Relaxed point defects in Ge2Li4CdTeS6 (Cc)

Each is one defect in a periodic cell, named by the atoms that it adds and removes. Nearby atoms may have rearranged, and its site needn't be the most stable one. Unless it was free, the lattice is the bulk crystal's, which may come from another functional.

Te in place of one Cd atom (Cd3Ge8Li16S24Te5, charge +1, atomic moments summing to 0.6 μB), loosely relaxed in r2SCAN+rVV10:
56
Lattice="-8.8337 -3.391 0.0184 0.7112 0 -10.2443 8.8337 -10.173 -0.0184" pbc="T T T"
S -4.974 -4.41 -9.984
S 3.974 -7.733 -9.874
Ge 4.564 -5.63 -9.622
S 7.728 -8.562 -9.505
S -1.173 -5.527 -9.53
Ge -4.354 -2.42 -9.407
Cd -0.67 -7.944 -8.917
Te -1.3 -0.893 -8.793
Te 2.542 -11.157 -8.485
Te 2.472 -4.487 -8.543
S -2.803 -8.831 -7.932
Li -5.881 -5.226 -7.922
Li 3.228 -8.465 -7.755
S -2.933 -2.555 -7.664
Li -2.065 -4.772 -7.383
Li 6.689 -7.662 -7.346
S 0.668 -1.121 -7.033
S 1.001 -7.929 -6.949
S 4.983 -8.986 -6.264
S -4.113 -5.597 -6.33
Li 1.586 -12.532 -6.235
Li 1.65 -5.752 -6.189
S -0.267 -11.117 -5.763
Li -3.486 -7.891 -5.817
Li 5.291 -11.32 -5.731
S -0.312 -4.389 -5.746
Ge 0.267 -9.045 -5.181
Ge 0.079 -2.288 -5.174
S 3.613 -5.818 -4.856
S -5.349 -2.416 -4.772
Ge 4.241 -7.887 -4.517
Ge -4.712 -4.507 -4.538
S -1.544 -8.099 -4.324
S -1.631 -1.279 -4.213
Cd 7.784 -9 -3.735
Cd -1.117 -5.675 -3.693
Te 2.069 -2.361 -3.491
Te 2.221 -9.149 -3.434
S 5.673 -8.024 -2.798
Li 2.821 -5.014 -2.763
S -3.261 -4.667 -2.846
Li 3.029 -11.749 -2.603
Li -2.47 -9.147 -2.263
Li -2.441 -2.498 -2.231
S 0.765 -12.353 -1.864
S 0.68 -5.715 -1.887
S -4.306 -7.976 -1.151
Li 1.462 -7.803 -1.136
Li -7.59 -4.409 -1.148
S -0.546 -2.531 -0.761
S 4.856 -11.371 -0.707
S -0.483 -9.109 -0.747
Li 5.006 -8.885 -0.685
Li -3.848 -5.662 -0.72
Ge 0.056 -11.163 -0.153
Ge -0.065 -4.579 -0.136

Li in place of one S atom (Cd4Ge8Li17S23Te4, charge +1), loosely relaxed in r2SCAN+rVV10:
56
Lattice="-8.8337 -3.391 0.0184 0.7112 0 -10.2443 8.8337 -10.173 -0.0184" pbc="T T T"
Ge 0.555 -4.464 -10.236
S 3.841 -7.624 -9.855
Ge -4.238 -2.691 -9.866
Ge 4.483 -5.556 -9.526
S 7.546 -8.882 -9.427
S -1.233 -5.579 -9.428
Cd -0.73 -8.02 -8.663
Cd -0.876 -1.123 -8.705
Te 2.548 -11.382 -8.638
Te 2.548 -4.039 -8.617
S -2.995 -2.198 -7.89
S -2.911 -8.876 -7.811
Li 3.092 -8.684 -7.803
Li 6.552 -7.766 -7.428
Li -2.141 -4.373 -7.36
Li -5.228 -3.724 -7.169
S 1.004 -1.025 -6.941
S 0.981 -7.814 -6.828
Li 1.759 -5.578 -6.325
Li 1.486 -12.339 -6.178
S 4.845 -9.017 -6.217
S -3.973 -5.589 -6.21
S -0.231 -4.25 -5.871
S -0.405 -10.954 -5.784
Li 5.377 -11.335 -5.737
Li -3.515 -7.917 -5.683
Ge 0.298 -2.188 -5.217
Ge 0.183 -8.932 -5.083
S -5.297 -2.523 -4.82
S 3.528 -5.808 -4.745
Ge 4.108 -7.907 -4.486
Ge -4.679 -4.598 -4.396
S -1.439 -1.257 -4.164
S -1.591 -7.96 -4.122
Cd -1.092 -5.447 -3.896
Cd 7.652 -8.861 -3.793
Te 2.089 -9.151 -3.36
Te 2.135 -2.486 -3.379
S 5.52 -8.104 -2.759
Li 2.794 -11.794 -2.708
S -3.226 -4.72 -2.683
Li 2.785 -5.156 -2.59
Li -2.664 -2.403 -2.256
Li -2.612 -9.327 -2.199
Li 0.188 -1.06 -2.038
S 0.556 -12.314 -1.873
S 0.469 -5.664 -1.778
Li -1.879 -6.802 -1.364
S 4.506 -11.334 -1.152
S -4.283 -7.865 -1.051
Li 1.256 -7.846 -1.032
Li 4.856 -9.035 -0.611
S -0.684 -9.208 -0.544
Li -4.23 -5.426 -0.457
S -0.918 -2.474 -0.541
Ge -0.175 -11.341 -0.001

Li in place of one S atom (Cd4Ge8Li17S23Te4, charge +3), loosely relaxed in r2SCAN+rVV10:
56
Lattice="-8.8337 -3.391 0.0184 0.7112 0 -10.2443 8.8337 -10.173 -0.0184" pbc="T T T"
S 3.884 -7.744 -9.923
Ge 4.532 -5.676 -9.614
S -1.314 -5.585 -9.504
S 7.582 -8.825 -9.413
Ge 4.575 -11.644 -9.331
Cd -0.775 -7.997 -8.692
Cd -0.65 -1.031 -8.732
Te 2.458 -4.383 -8.613
Te 2.308 -11.267 -8.404
S -2.94 -8.89 -7.855
Li 3.096 -8.444 -7.766
S -2.854 -1.984 -7.775
Li -5.855 -5.336 -7.477
Li -2.182 -4.37 -7.465
Li 6.601 -7.743 -7.367
S 0.925 -7.788 -6.86
S 0.975 -0.926 -6.793
S 4.849 -9.013 -6.274
Li 1.671 -5.624 -6.212
S -3.913 -5.506 -6.206
S -0.278 -4.196 -5.945
Li 1.672 -12.405 -5.843
S -0.289 -11 -5.819
Li -3.527 -7.871 -5.728
Li 5.396 -11.243 -5.556
Ge 0.195 -8.945 -5.118
Ge 0.271 -2.209 -5.136
S 3.555 -5.796 -4.8
S -5.183 -2.396 -4.563
Ge 4.125 -7.893 -4.546
Ge -4.655 -4.513 -4.392
S -1.604 -8.007 -4.182
S -1.429 -1.263 -4.064
Cd -1.138 -5.494 -4.02
Cd 7.709 -8.871 -3.849
Te 2.098 -9.09 -3.379
Te 2.188 -2.492 -3.401
S 5.567 -8.135 -2.848
Li 2.752 -5.214 -2.657
S -3.198 -4.744 -2.69
Li 2.7 -11.683 -2.609
Li -2.626 -9.344 -2.324
Li -2.623 -2.466 -2.202
Li 0.261 -1.097 -2.032
S 0.428 -5.652 -1.861
S 0.574 -12.331 -1.83
Li -1.802 -6.87 -1.489
S 4.461 -11.286 -1.068
S -4.297 -7.981 -1.134
Li 1.271 -7.794 -1.078
Li 4.98 -8.894 -0.704
S -0.693 -9.146 -0.61
Li -4.094 -5.65 -0.646
S -0.87 -2.453 -0.507
Ge -0.232 -11.25 -0.1
Ge -0.222 -4.51 -0.062

Li in place of one S atom (Cd4Ge8Li17S23Te4, charge -1), loosely relaxed in r2SCAN+rVV10:
56
Lattice="-8.8337 -3.391 0.0184 0.7112 0 -10.2443 8.8337 -10.173 -0.0184" pbc="T T T"
S 3.953 -7.76 -9.997
S -4.831 -4.314 -9.919
Ge 4.585 -5.684 -9.696
S -1.184 -5.396 -9.612
S 7.646 -8.789 -9.482
Ge -4.383 -2.182 -9.546
Cd -0.728 -7.866 -8.948
Cd -0.561 -0.99 -8.777
Te 2.569 -4.39 -8.609
Te 2.428 -11.18 -8.442
S -2.814 -8.857 -7.973
S -2.746 -2.117 -7.996
Li 3.139 -8.519 -7.905
Li -5.686 -5.118 -7.763
Li 6.806 -7.702 -7.395
Li -2.072 -4.415 -7.421
S 0.983 -7.9 -7.043
S 0.995 -1.159 -6.832
S 4.887 -8.802 -6.372
Li 1.724 -5.76 -6.314
S -3.885 -5.51 -6.234
Li 1.679 -12.576 -6.01
Li 5.338 -11.104 -6.049
S -0.185 -4.481 -5.982
Li -3.457 -7.866 -5.836
S -0.246 -11.147 -5.726
Ge 0.244 -9.061 -5.273
Ge -0.063 -2.29 -5.028
S 3.595 -5.724 -4.862
S -5.009 -2.299 -4.733
Ge 4.246 -7.791 -4.524
S -1.525 -8.071 -4.351
Ge -4.565 -4.468 -4.433
Cd 7.424 -9.72 -4.052
Cd -0.959 -5.632 -3.935
Te 2.183 -9.065 -3.513
Te -6.603 -5.619 -3.399
Li -2.898 -2.023 -3.178
S 5.686 -7.99 -2.874
Li 2.864 -4.843 -2.785
S -2.962 -4.482 -2.823
Li 2.713 -11.736 -2.712
Li -2.345 -9.217 -2.333
S 0.516 -12.409 -1.921
S 0.712 -5.571 -1.916
S -4.187 -8.056 -1.201
Li 1.357 -7.763 -1.202
S 4.534 -11.378 -1.135
Li -7.474 -4.329 -1.13
Li -3.922 -5.739 -0.906
Li 5.041 -8.995 -0.798
S -0.533 -9.163 -0.681
S -0.604 -2.359 -0.687
Li -2.865 -3.235 -0.549
Ge -0.024 -4.451 -0.156
Ge -0.084 -11.282 -0.146

Li in place of one S atom (Cd4Ge8Li17S23Te4, charge -3), loosely relaxed in r2SCAN+rVV10:
56
Lattice="-8.8337 -3.391 0.0184 0.7112 0 -10.2443 8.8337 -10.173 -0.0184" pbc="T T T"
Ge 0.482 -11.144 -10.194
S 3.846 -7.875 -9.926
Ge 4.565 -5.81 -9.646
S 7.546 -8.89 -9.5
Ge -4.499 -2.629 -9.351
S -2.689 -5.46 -9.093
Cd -1.143 -7.439 -8.961
Cd -0.707 -1.2 -8.852
Te 2.682 -4.302 -8.767
Te 2.425 -11.046 -8.508
Li -5.226 -5.149 -8.042
S -2.806 -9.119 -7.93
Li 3.049 -8.491 -7.799
S -2.892 -1.931 -7.79
Li 6.677 -7.936 -7.422
S 1.212 -1.101 -7.273
S 0.822 -7.798 -7.074
Li -2.398 -4.223 -7.079
Li 1.684 -5.614 -6.458
Li 1.772 -12.569 -6.27
S 4.808 -8.984 -6.225
S -0.244 -4.304 -6.009
S -0.247 -11.103 -5.851
Li -3.516 -7.941 -5.913
S -4.133 -5.589 -5.895
Li 5.484 -11.292 -5.613
Ge 0.194 -8.978 -5.312
Ge 0.812 -2.306 -5.273
S 3.52 -5.765 -4.874
S -5.185 -2.42 -4.619
Ge 4.096 -7.847 -4.49
S -1.571 -8.062 -4.351
S -1.236 -1.211 -4.28
Ge -4.677 -4.517 -4.053
Cd 7.676 -8.909 -3.856
Cd -0.856 -5.561 -3.941
Te 2.085 -9.196 -3.508
S 5.549 -8.102 -2.8
Li 2.873 -4.671 -2.778
S -2.863 -4.638 -2.69
Li 2.774 -12.087 -2.495
Li -2.545 -2.279 -2.536
Li -2.301 -9.308 -2.304
Te -6.314 -5.318 -2.238
Li 0.026 -1.055 -2.166
S 0.852 -5.638 -2.067
S 0.465 -12.21 -1.79
S -4.158 -8.37 -1.235
Li 1.298 -7.8 -1.216
S 4.523 -11.693 -0.969
Li -4.066 -6.058 -0.973
Li 4.869 -9.265 -0.691
S -0.794 -2.664 -0.606
S -0.684 -9.028 -0.52
Li -2.924 -3.62 -0.318
Ge -0.186 -4.941 -0.113

Li in place of one S atom (Cd4Ge8Li17S23Te4, charge +2, atomic moments summing to 0.6 μB), loosely relaxed in r2SCAN+rVV10:
56
Lattice="-8.8337 -3.391 0.0184 0.7112 0 -10.2443 8.8337 -10.173 -0.0184" pbc="T T T"
S 3.866 -7.644 -9.905
Ge 4.535 -5.59 -9.581
S -1.278 -5.565 -9.482
Ge -4.321 -2.192 -9.518
S 7.555 -8.818 -9.411
Cd -0.811 -1.056 -8.762
Cd -0.737 -7.99 -8.676
Te 2.49 -4.275 -8.586
Te 2.42 -11.178 -8.49
S -2.915 -8.865 -7.832
Li 3.133 -8.46 -7.77
S -2.895 -2.083 -7.799
Li -5.801 -5.094 -7.613
Li 6.595 -7.743 -7.369
Li -2.167 -4.349 -7.404
S 0.927 -0.931 -6.873
S 0.956 -7.796 -6.826
S 4.856 -9.007 -6.237
Li 1.723 -5.614 -6.202
S -3.947 -5.547 -6.235
Li 1.636 -12.347 -6.063
S -0.247 -4.22 -5.909
S -0.339 -10.983 -5.776
Li -3.519 -7.884 -5.692
Li 5.374 -11.287 -5.636
Ge 0.272 -2.185 -5.18
Ge 0.198 -8.946 -5.084
S 3.572 -5.815 -4.738
S -5.256 -2.408 -4.674
Ge 4.133 -7.92 -4.49
Ge -4.672 -4.5 -4.447
S -1.589 -7.983 -4.142
S -1.437 -1.247 -4.104
Cd -1.105 -5.469 -3.962
Cd 7.709 -8.849 -3.778
Te 2.103 -9.134 -3.357
Te 2.174 -2.464 -3.412
S 5.545 -8.159 -2.768
S -3.209 -4.707 -2.737
Li 2.775 -11.762 -2.618
Li 2.769 -5.157 -2.615
Li -2.658 -9.348 -2.271
Li -2.647 -2.422 -2.216
Li 0.211 -1.061 -2.091
S 0.586 -12.318 -1.807
S 0.46 -5.652 -1.823
Li -1.797 -6.885 -1.439
S 4.503 -11.324 -1.073
S -4.283 -7.886 -1.099
Li 1.261 -7.82 -1.06
S -0.705 -9.166 -0.585
Li 4.9 -8.98 -0.606
Li -4.079 -5.509 -0.626
S -0.851 -2.443 -0.542
Ge -0.195 -11.275 -0.018
Ge -0.194 -4.476 -0.041

Li in place of one Te atom (Cd4Ge8Li17S24Te3, charge +3), loosely relaxed in r2SCAN+rVV10:
56
Lattice="-8.8337 -3.391 0.0184 0.7112 0 -10.2443 8.8337 -10.173 -0.0184" pbc="T T T"
S -5.04 -4.374 -9.911
S 3.875 -7.85 -9.753
Ge -3.899 -2.591 -9.807
Ge 4.48 -5.708 -9.68
S 7.661 -8.999 -9.361
S -1.268 -5.552 -9.426
Cd -0.631 -1.345 -8.896
Cd -0.76 -7.926 -8.74
Te 2.464 -4.459 -8.56
S -2.851 -2.191 -7.973
Li 3.052 -9.237 -7.883
S -2.911 -8.964 -7.928
Li -5.647 -5.239 -7.738
Li 6.739 -7.778 -7.391
Li -2.138 -4.477 -7.34
Li 3.928 -6.879 -7.145
S 1.127 -8.045 -7.012
S 0.996 -1.193 -6.987
S 4.875 -8.986 -6.269
Li 1.516 -5.789 -6.192
S -3.915 -5.656 -6.233
Li 1.629 -12.658 -6.103
S -0.174 -11.143 -5.9
Li 5.314 -11.354 -5.829
Li -3.456 -7.935 -5.755
S -0.311 -4.387 -5.761
Ge 0.307 -9.083 -5.213
Ge 0.239 -2.317 -5.22
S 3.558 -5.918 -4.888
S -5.247 -2.472 -4.842
Ge -4.648 -4.564 -4.495
S -1.484 -8.12 -4.374
Ge 4.157 -7.989 -4.419
S -1.577 -1.355 -4.388
Cd 7.641 -9.082 -4.036
Cd -1.135 -5.656 -3.705
Te 2.149 -9.246 -3.391
Te 2.109 -2.388 -3.436
Li 2.745 -11.927 -2.781
S 5.676 -8.103 -2.783
Li 2.693 -5.038 -2.788
S -3.25 -4.695 -2.755
Li -2.492 -9.169 -2.368
Li -2.516 -2.434 -2.398
S 0.489 -12.497 -1.919
S 0.592 -5.779 -1.812
S 4.448 -11.394 -1.177
S -4.36 -8.117 -1.208
Li -7.661 -4.516 -1.157
Li 1.371 -7.901 -1.092
Li -3.913 -5.803 -0.704
S -0.686 -2.564 -0.731
S -0.637 -9.242 -0.604
Li 4.939 -9.046 -0.628
Ge -0.64 -11.372 -0.494
Ge -0.169 -4.634 -0.083

Li in place of one Te atom (Cd4Ge8Li17S24Te3, charge -1), relaxed in r2SCAN+rVV10:
56
Lattice="-8.8337 -3.391 0.0184 0.7112 0 -10.2443 8.8337 -10.173 -0.0184" pbc="T T T"
Ge 0.861 -11.246 -10.025
S 3.854 -7.845 -9.889
S -5.015 -4.147 -9.799
Ge 4.501 -5.73 -9.711
S 7.644 -8.861 -9.532
S -1.207 -5.559 -9.443
Ge 4.281 -12.085 -9.316
Cd -0.743 -8.034 -9.032
Cd -0.841 -1.087 -8.936
Te 2.479 -4.484 -8.553
Li 2.915 -9.883 -8.304
S -2.87 -9.034 -7.989
S -2.71 -2.248 -7.859
Li -5.66 -5.17 -7.814
Li 6.726 -7.967 -7.514
Li 3.598 -7.272 -7.384
Li -2.168 -4.453 -7.407
S 1.101 -8.204 -7.14
S 0.972 -1.19 -6.971
S 4.769 -9.131 -6.409
Li 1.405 -5.897 -6.326
S -3.943 -5.69 -6.231
Li 1.621 -12.645 -6.099
Li 5.451 -11.449 -5.865
Li -3.498 -8.025 -5.857
S -0.293 -11.235 -5.805
S -0.313 -4.374 -5.749
Ge 0.289 -9.162 -5.278
Ge 0.218 -2.273 -5.196
S 3.471 -6.008 -5.057
S -5.235 -2.479 -4.796
Ge 4.139 -8.078 -4.568
S -1.489 -8.102 -4.458
Ge -4.657 -4.577 -4.487
S -1.547 -1.325 -4.25
Cd -1.117 -5.667 -3.711
Cd 7.826 -9.065 -3.626
Te 2.144 -9.303 -3.445
Te 2.118 -2.389 -3.404
S 5.617 -8.023 -2.92
Li 2.785 -5.054 -2.877
S -3.23 -4.722 -2.76
Li 2.9 -12.014 -2.564
Li -2.463 -9.162 -2.337
Li -2.58 -2.41 -2.159
S 0.641 -5.688 -1.851
S 0.667 -12.382 -1.776
S -4.366 -7.997 -1.184
Li 1.24 -7.893 -1.146
S 4.549 -11.347 -1.046
Li -7.543 -4.366 -1.007
S -0.646 -9.252 -0.774
Li 5.03 -9.067 -0.751
S -0.601 -2.487 -0.67
Li -4.036 -5.51 -0.569
Ge -0.15 -4.561 -0.093

Li in place of one Te atom (Cd4Ge8Li17S24Te3, charge -3), loosely relaxed in r2SCAN+rVV10:
56
Lattice="-8.8337 -3.391 0.0184 0.7112 0 -10.2443 8.8337 -10.173 -0.0184" pbc="T T T"
Ge 0.897 -11.229 -10.106
S 4.034 -7.753 -9.99
S -4.994 -4.201 -9.787
Ge 4.562 -5.65 -9.706
S 7.691 -8.841 -9.481
S -1.21 -5.542 -9.484
Ge -4.523 -1.989 -9.213
Cd -0.627 -8.044 -9.137
Cd -0.895 -1.089 -8.961
Te 2.475 -4.484 -8.543
Li 2.878 -9.986 -8.302
S -2.811 -8.893 -7.997
Li -5.719 -5.207 -7.823
S -2.671 -2.312 -7.777
S 1.367 -8.252 -7.685
Li 3.585 -7.381 -7.525
Li 6.804 -7.864 -7.432
Li -2.102 -4.519 -7.362
S 0.944 -1.192 -6.951
S 4.812 -9.141 -6.404
Li 1.341 -6.18 -6.447
S -3.989 -5.635 -6.236
Li 1.503 -12.563 -6.078
Li 5.453 -11.424 -5.822
S -0.222 -10.968 -5.818
Li -3.641 -8.013 -5.798
S -0.285 -4.456 -5.677
Ge 0.238 -8.694 -5.248
Ge 0.199 -2.317 -5.193
S 3.37 -6.112 -5.101
S -5.309 -2.433 -4.797
Ge 4.08 -8.165 -4.533
Ge -4.687 -4.515 -4.489
S -1.935 -8.112 -4.203
S -1.491 -1.249 -4.248
Cd 7.93 -8.85 -3.776
Cd -1.261 -5.805 -3.667
Te 2.138 -2.433 -3.433
Te 2.209 -9.368 -3.277
S 5.66 -8.082 -2.956
Li 2.796 -5.137 -2.919
S -3.251 -4.537 -2.77
Li 2.95 -11.916 -2.506
Li -2.627 -9.23 -2.269
Li -2.499 -2.299 -2.18
S 0.621 -5.703 -1.858
S 0.677 -12.454 -1.816
S -4.393 -7.906 -1.21
Li 1.275 -7.925 -1.081
Li -7.491 -4.401 -1.045
S 4.637 -11.39 -0.909
S -0.683 -9.325 -0.918
Li 5.121 -9.063 -0.783
S -0.56 -2.472 -0.659
Li -3.998 -5.473 -0.631
Ge -0.127 -4.564 -0.1

Li in place of one Te atom (Cd4Ge8Li17S24Te3, charge -2, atomic moments summing to 0.6 μB), relaxed in r2SCAN+rVV10:
56
Lattice="-8.8337 -3.391 0.0184 0.7112 0 -10.2443 8.8337 -10.173 -0.0184" pbc="T T T"
Ge 0.861 -11.221 -10.068
S 3.915 -7.805 -9.915
S -5.002 -4.169 -9.784
Ge 4.538 -5.698 -9.718
S 7.642 -8.834 -9.547
S -1.209 -5.529 -9.472
Ge 4.287 -12.113 -9.266
Cd -0.69 -8.013 -9.092
Cd -0.879 -1.061 -8.949
Te 2.494 -4.469 -8.567
Li 2.828 -9.913 -8.272
S -2.834 -8.968 -8.007
Li -5.683 -5.193 -7.819
S -2.697 -2.261 -7.814
Li 6.735 -7.935 -7.498
S 1.174 -8.177 -7.36
Li 3.539 -7.324 -7.443
Li -2.138 -4.469 -7.392
S 0.957 -1.206 -6.979
S 4.763 -9.129 -6.408
Li 1.394 -5.952 -6.385
S -3.962 -5.656 -6.233
Li 1.591 -12.654 -6.097
S -0.267 -11.218 -5.851
Li -3.558 -8.014 -5.853
Li 5.444 -11.42 -5.844
S -0.307 -4.407 -5.719
Ge 0.326 -9.069 -5.278
Ge 0.205 -2.293 -5.203
S 3.436 -6.044 -5.077
S -5.265 -2.451 -4.786
Ge 4.116 -8.113 -4.535
Ge -4.667 -4.543 -4.486
S -1.643 -8.103 -4.43
S -1.532 -1.311 -4.243
Cd 7.884 -9.004 -3.703
Cd -1.177 -5.75 -3.701
Te 2.122 -2.398 -3.413
Te 2.257 -9.34 -3.263
S 5.675 -8.012 -2.949
Li 2.795 -5.079 -2.905
S -3.235 -4.647 -2.764
Li 2.936 -11.963 -2.525
Li -2.491 -9.145 -2.375
Li -2.539 -2.374 -2.157
S 0.636 -5.671 -1.863
S 0.68 -12.402 -1.79
S -4.367 -7.963 -1.21
Li 1.262 -7.876 -1.133
S 4.6 -11.378 -0.964
Li -7.514 -4.366 -1.014
S -0.652 -9.257 -0.85
Li 5.038 -9.057 -0.803
S -0.578 -2.456 -0.661
Li -4.024 -5.497 -0.598
Ge -0.138 -4.54 -0.104

Li in place of one Ge atom (Cd4Ge7Li17S24Te4, charge -3), loosely relaxed in r2SCAN+rVV10:
56
Lattice="-8.8337 -3.391 0.0184 0.7112 0 -10.2443 8.8337 -10.173 -0.0184" pbc="T T T"
S 3.949 -7.793 -9.913
S -4.991 -4.315 -9.9
Ge -4.299 -2.273 -9.577
Ge 4.498 -5.669 -9.521
S 7.673 -8.878 -9.421
S -1.355 -5.405 -9.346
Cd -0.663 -1.266 -9.025
Cd -0.864 -7.702 -8.88
Te 2.503 -11.179 -8.512
Te 2.482 -4.509 -8.546
S -2.741 -9.079 -7.901
S -2.825 -2.065 -7.916
Li 3.149 -8.5 -7.81
Li -5.696 -5.366 -7.826
Li 6.746 -7.874 -7.37
Li -2.151 -4.384 -7.432
S 0.971 -1.136 -6.952
S 0.953 -7.922 -6.918
Li 1.684 -5.697 -6.253
Li 1.676 -12.55 -6.232
S 4.887 -9.006 -6.229
S -3.916 -5.554 -6.24
Li -3.506 -7.939 -5.947
Li 5.334 -11.344 -5.811
S -0.299 -4.332 -5.784
S -0.235 -11.165 -5.719
Ge 0.219 -9.043 -5.168
Ge 0.245 -2.279 -5.198
S 3.617 -5.814 -4.811
S -5.267 -2.433 -4.78
Ge 4.179 -7.893 -4.475
Ge -4.635 -4.532 -4.455
S -1.602 -8.118 -4.334
S -1.564 -1.307 -4.325
Cd 7.747 -9.076 -3.707
Cd -0.993 -5.658 -3.656
Te 2.152 -9.17 -3.405
Te 2.14 -2.362 -3.391
S 5.649 -8.047 -2.781
S -3.195 -4.667 -2.765
Li 2.832 -11.779 -2.711
Li 2.812 -5.067 -2.68
Li -2.486 -9.147 -2.212
Li -2.423 -2.392 -2.161
S 0.736 -5.713 -1.984
S 0.658 -12.297 -1.817
S 4.511 -11.356 -1.123
S -4.289 -8.026 -1.067
Li 1.312 -7.725 -1.094
Li -7.602 -4.344 -1.09
S -0.568 -2.279 -0.788
S -0.609 -9.15 -0.601
Li 5.007 -9.027 -0.648
Li -3.847 -5.681 -0.556
Li -0.221 -4.525 -0.23
Ge -0.132 -11.224 -0.027

Li in place of one Ge atom (Cd4Ge7Li17S24Te4, charge -2, atomic moments summing to 0.6 μB), loosely relaxed in r2SCAN+rVV10:
56
Lattice="-8.8337 -3.391 0.0184 0.7112 0 -10.2443 8.8337 -10.173 -0.0184" pbc="T T T"
S 3.945 -7.81 -9.937
S -4.917 -4.341 -9.93
Ge 4.494 -5.697 -9.602
Ge -4.271 -2.281 -9.58
S 7.656 -8.854 -9.411
S -1.224 -5.429 -9.228
Cd -0.695 -1.228 -9.004
Cd -0.866 -7.793 -8.836
Te 2.391 -4.551 -8.636
Te 2.514 -11.207 -8.514
S -2.867 -9.015 -7.888
Li -5.74 -5.288 -7.873
S -2.822 -2.093 -7.898
Li 3.156 -8.533 -7.818
Li 6.71 -7.827 -7.375
Li -2.171 -4.394 -7.355
S 0.953 -7.964 -6.926
S 0.963 -1.139 -6.948
Li 1.621 -5.75 -6.256
S -3.982 -5.605 -6.26
Li 1.667 -12.551 -6.216
S 4.889 -9 -6.236
Li 5.341 -11.336 -5.804
Li -3.473 -7.931 -5.839
S -0.26 -11.164 -5.725
S -0.287 -4.33 -5.749
Ge 0.234 -9.066 -5.156
Ge 0.254 -2.264 -5.176
S 3.577 -5.812 -4.858
S -5.25 -2.452 -4.788
Ge 4.167 -7.888 -4.492
Ge -4.642 -4.551 -4.457
S -1.559 -8.097 -4.295
S -1.559 -1.303 -4.313
Cd 7.732 -9.064 -3.704
Cd -0.93 -5.655 -3.624
Te 2.161 -9.188 -3.407
Te 2.136 -2.349 -3.363
S 5.635 -8.008 -2.796
S -3.153 -4.673 -2.792
Li 2.854 -11.799 -2.712
Li 2.844 -5.026 -2.718
Li -2.473 -9.14 -2.206
Li -2.41 -2.371 -2.175
S 0.806 -5.72 -1.905
S 0.657 -12.283 -1.827
S 4.534 -11.359 -1.123
S -4.279 -7.979 -1.077
Li 1.305 -7.793 -1.096
Li -7.565 -4.308 -1.087
S -0.548 -2.231 -0.765
Li 5.026 -9.029 -0.674
S -0.623 -9.152 -0.579
Li -3.736 -5.644 -0.548
Li -0.438 -4.482 -0.435
Ge -0.134 -11.234 -0.029

Cd in place of one S atom (Cd5Ge8Li16S23Te4, charge +2), loosely relaxed in r2SCAN+rVV10:
56
Lattice="-8.8337 -3.391 0.0184 0.7112 0 -10.2443 8.8337 -10.173 -0.0184" pbc="T T T"
S 3.867 -7.539 -9.882
Ge -4.172 -2.594 -9.768
Ge 4.491 -5.487 -9.468
S 7.548 -8.841 -9.429
S -1.183 -5.574 -9.378
Cd -0.879 -1.082 -8.77
Te 2.539 -11.531 -8.642
Cd -0.701 -8.059 -8.619
Te 2.512 -4.037 -8.557
S -2.938 -2.212 -7.893
S -2.908 -8.837 -7.765
Li 3.137 -8.693 -7.831
Li -5.668 -4.546 -7.609
Li 6.582 -7.738 -7.397
Li -2.16 -4.391 -7.313
S 0.89 -0.989 -6.903
S 1.032 -7.824 -6.825
Li 1.767 -5.593 -6.256
S 4.865 -8.988 -6.216
S -4.01 -5.582 -6.24
Li 1.581 -12.379 -6.121
S -0.237 -4.272 -5.867
Li 5.34 -11.321 -5.755
S -0.332 -10.97 -5.824
Li -3.526 -7.887 -5.632
Ge 0.251 -2.213 -5.192
Ge 0.221 -8.953 -5.09
S 3.543 -5.794 -4.696
S -5.292 -2.444 -4.743
Ge 4.124 -7.897 -4.473
Ge -4.725 -4.529 -4.46
S -1.479 -1.255 -4.182
S -1.562 -7.989 -4.127
Cd 7.643 -8.864 -3.86
Cd -1.043 -5.502 -3.9
Te 2.138 -2.471 -3.398
Te 2.109 -9.149 -3.348
S 5.544 -8.105 -2.753
S -3.209 -4.701 -2.776
Li 2.782 -11.78 -2.663
Li 2.783 -5.145 -2.553
Li -2.676 -2.385 -2.343
Li -2.554 -9.324 -2.229
Li 0.219 -1.055 -2.041
S 0.544 -12.31 -1.917
S 0.475 -5.65 -1.758
Li -1.789 -6.833 -1.309
S 4.521 -11.352 -1.127
Li 1.276 -7.827 -1.041
S -4.309 -7.718 -0.986
Li 4.866 -9.006 -0.606
S -0.942 -2.468 -0.58
S -0.654 -9.198 -0.522
Cd -4.338 -5.127 -0.368
Ge -0.171 -11.357 -0.048
Ge -0.149 -4.425 0.001
